Relaxed surfaces of CaSi2Se5 (Cmce)

Miller indices refer to the conventional cell with roughly a = 29.5 Å, b = 7.7 Å, c = 8.0 Å. A slab's termination, or an adsorbate's site, needn't be the most stable one. Unless it was free, the lattice is the bulk crystal's, which may come from another functional.

A (001) slab (8 Ca, 40 Se and 16 Si atoms), relaxed in r2SCAN:
64
Lattice="7.698 0 0 -3.849 14.8599 0 0 0 29.689" pbc="T T F"
Se 1.172 0 7.244
Se 6.581 3.132 7.334
Se 2.732 11.728 7.334
Se 1.346 6.033 7.52
Se 5.195 8.827 7.52
Si -0.004 1.509 8.504
Si 3.845 13.35 8.504
Si 0.126 4.535 8.683
Si 3.975 10.325 8.683
Ca 3.817 6.648 8.971
Ca -0.032 8.212 8.971
Se 6.381 0 9.633
Se 1.291 2.894 9.798
Se -2.558 11.966 9.798
Se -1.221 5.762 10.086
Se 2.628 9.098 10.086
Se 2.553 0 11.59
Se 5.057 2.968 11.597
Se 2.571 5.882 11.562
Se -1.278 8.978 11.562
Se 1.208 11.892 11.597
Si 3.805 1.48 12.798
Si 3.822 4.458 12.826
Ca -0.045 6.513 12.842
Ca 3.804 8.347 12.842
Si -0.027 10.402 12.826
Si -0.044 13.38 12.798
Se 5.057 0 14.003
Se 2.569 2.965 14.024
Se -1.28 11.895 14.024
Se 5.048 5.875 14.122
Se 1.199 8.985 14.122
Se 1.199 5.875 15.567
Se 5.048 8.985 15.567
Se 1.208 0 15.686
Se 6.418 2.965 15.665
Se 2.569 11.895 15.665
Ca 3.804 6.513 16.847
Ca -0.045 8.347 16.847
Si -0.044 1.48 16.891
Si -0.027 4.458 16.863
Si 3.822 10.402 16.863
Si 3.805 13.38 16.891
Se 6.402 0 18.099
Se 1.208 2.968 18.092
Se -1.278 5.882 18.127
Se 2.571 8.978 18.127
Se -2.641 11.892 18.092
Se 2.628 5.762 19.603
Se -1.221 9.098 19.603
Se 5.14 2.894 19.891
Se 1.291 11.966 19.891
Se 2.532 0 20.056
Ca -0.032 6.648 20.718
Ca 3.817 8.212 20.718
Si 3.975 4.535 21.006
Si 0.126 10.325 21.006
Si 3.845 1.509 21.185
Si -0.004 13.35 21.185
Se 5.195 6.033 22.169
Se 1.346 8.827 22.169
Se 5.021 0 22.445
Se 2.732 3.132 22.355
Se -1.117 11.728 22.355

A (010) slab (12 Ca, 60 Se and 24 Si atoms), relaxed in r2SCAN:
96
Lattice="8.0555 0 0 0 29.7199 0 0 0 25.1981" pbc="T T F"
Se 5.138 0 7.386
Se 2.822 3.086 7.358
Se 1.205 11.774 7.358
Se 6.945 14.86 7.386
Se 1.205 17.946 7.358
Se 2.822 26.634 7.358
Se 5.401 5.857 7.545
Se 6.682 9.002 7.545
Se 6.682 20.717 7.545
Se 5.401 23.862 7.545
Si 3.892 1.491 8.591
Si 0.136 13.369 8.591
Si 0.136 16.35 8.591
Si 3.892 28.229 8.591
Si 4.077 4.475 8.701
Si 8.006 10.385 8.701
Si 8.006 19.335 8.701
Si 4.077 25.245 8.701
Ca 7.917 6.662 8.863
Ca 4.166 8.198 8.863
Ca 4.166 21.522 8.863
Ca 7.917 23.058 8.863
Se 2.515 0 9.649
Se 1.513 14.86 9.649
Se 2.702 5.852 9.925
Se 1.326 9.008 9.925
Se 1.326 20.712 9.925
Se 2.702 23.868 9.925
Se 5.121 2.857 9.953
Se 6.962 12.003 9.953
Se 6.962 17.717 9.953
Se 5.121 26.863 9.953
Se 1.201 2.966 11.341
Se 2.827 11.894 11.341
Se 2.827 17.826 11.341
Se 1.201 26.754 11.341
Se 6.79 0 11.407
Se 6.726 5.866 11.413
Se 5.358 8.994 11.413
Se 5.293 14.86 11.407
Se 5.358 20.726 11.413
Se 6.726 23.854 11.413
Si 0 1.479 12.599
Si 0 4.448 12.599
Ca 4.028 6.508 12.599
Ca 0 8.351 12.599
Si 4.028 10.412 12.599
Si 4.028 13.381 12.599
Si 4.028 16.339 12.599
Si 4.028 19.308 12.599
Ca 0 21.368 12.599
Ca 4.028 23.211 12.599
Si 0 25.272 12.599
Si 0 28.24 12.599
Se 1.266 0 13.792
Se 1.33 5.866 13.785
Se 2.698 8.994 13.785
Se 2.762 14.86 13.792
Se 2.698 20.726 13.785
Se 1.33 23.854 13.785
Se 6.855 2.966 13.857
Se 5.229 11.894 13.857
Se 5.229 17.826 13.857
Se 6.855 26.754 13.857
Se 2.934 2.857 15.245
Se 1.094 12.003 15.245
Se 1.094 17.717 15.245
Se 2.934 26.863 15.245
Se 5.353 5.852 15.273
Se 6.73 9.008 15.273
Se 6.73 20.712 15.273
Se 5.353 23.868 15.273
Se 5.541 0 15.55
Se 6.542 14.86 15.55
Ca 0.138 6.662 16.335
Ca 3.889 8.198 16.335
Ca 3.889 21.522 16.335
Ca 0.138 23.058 16.335
Si 3.978 4.475 16.497
Si 0.05 10.385 16.497
Si 0.05 19.335 16.497
Si 3.978 25.245 16.497
Si 4.164 1.491 16.607
Si 7.92 13.369 16.607
Si 7.92 16.35 16.607
Si 4.164 28.229 16.607
Se 2.655 5.857 17.653
Se 1.373 9.002 17.653
Se 1.373 20.717 17.653
Se 2.655 23.862 17.653
Se 2.918 0 17.812
Se 5.233 3.086 17.84
Se 6.85 11.774 17.84
Se 1.11 14.86 17.812
Se 6.85 17.946 17.84
Se 5.233 26.634 17.84
